Relaxed crystal structures

SrGa2P2 (R-3m), relaxed in PBE:
{"group": "R-3m", "cell": {"a": 3.951, "c": 25.414}, "sites": [["Sr", "3a", 0, 0, 0], ["Ga", "6c", 0, 0, 0.4515], ["P", "6c", 0, 0, 0.2529]]}

CaGa2P2 (R-3m), relaxed in PBE:
{"group": "R-3m", "cell": {"a": 3.878, "c": 24.714}, "sites": [["Ca", "3a", 0, 0, 0], ["Ga", "6c", 0, 0, 0.4501], ["P", "6c", 0, 0, 0.2569]]}

SrAl2P2 (R-3m), relaxed in PBE:
{"group": "R-3m", "cell": {"a": 3.925, "c": 25.918}, "sites": [["Sr", "3a", 0, 0, 0], ["Al", "6c", 0, 0, 0.4503], ["P", "6c", 0, 0, 0.2538]]}

SrZnInP2 (R-3m), relaxed in r2SCAN:
{"group": "R-3m", "cell": {"a": 4.108, "c": 48.085}, "sites": [["Sr", "6c", 0, 0, 0.0735], ["Zn", "6c", 0, 0, 0.3144], ["In", "6c", 0, 0, 0.471], ["P", "6c", 0, 0, 0.2193], ["P", "6c", 0, 0, 0.3664]]}

BaZnInP2 (R-3m), relaxed in r2SCAN:
{"group": "R-3m", "cell": {"a": 4.177, "c": 49.855}, "sites": [["Ba", "6c", 0, 0, 0.0743], ["Zn", "6c", 0, 0, 0.3149], ["In", "6c", 0, 0, 0.4721], ["P", "6c", 0, 0, 0.2166], ["P", "6c", 0, 0, 0.3649]]}

Sr3Zn2In4P6 (R-3m), relaxed in r2SCAN:
{"group": "R-3m", "cell": {"a": 4.112, "c": 75.073}, "sites": [["Sr", "3b", 0, 0, 0.5], ["Sr", "6c", 0, 0, 0.0471], ["Zn", "6c", 0, 0, 0.3455], ["In", "6c", 0, 0, 0.245], ["In", "6c", 0, 0, 0.2079], ["P", "6c", 0, 0, 0.3122], ["P", "6c", 0, 0, 0.4065], ["P", "6c", 0, 0, 0.1406]]}

SrMgIn4P4 (R-3m), relaxed in PBE:
{"group": "R-3m", "cell": {"a": 4.067, "c": 52.738}, "sites": [["Sr", "3a", 0, 0, 0], ["Mg", "3b", 0, 0, 0.5], ["In", "6c", 0, 0, 0.2736], ["In", "6c", 0, 0, 0.2199], ["P", "6c", 0, 0, 0.3707], ["P", "6c", 0, 0, 0.137]]}

SrZnGaP2 (R-3m), relaxed in r2SCAN:
{"group": "R-3m", "cell": {"a": 4.007, "c": 46.356}, "sites": [["Sr", "6c", 0, 0, 0.0772], ["Zn", "6c", 0, 0, 0.3136], ["Ga", "6c", 0, 0, 0.4738], ["P", "6c", 0, 0, 0.2127], ["P", "6c", 0, 0, 0.368]]}
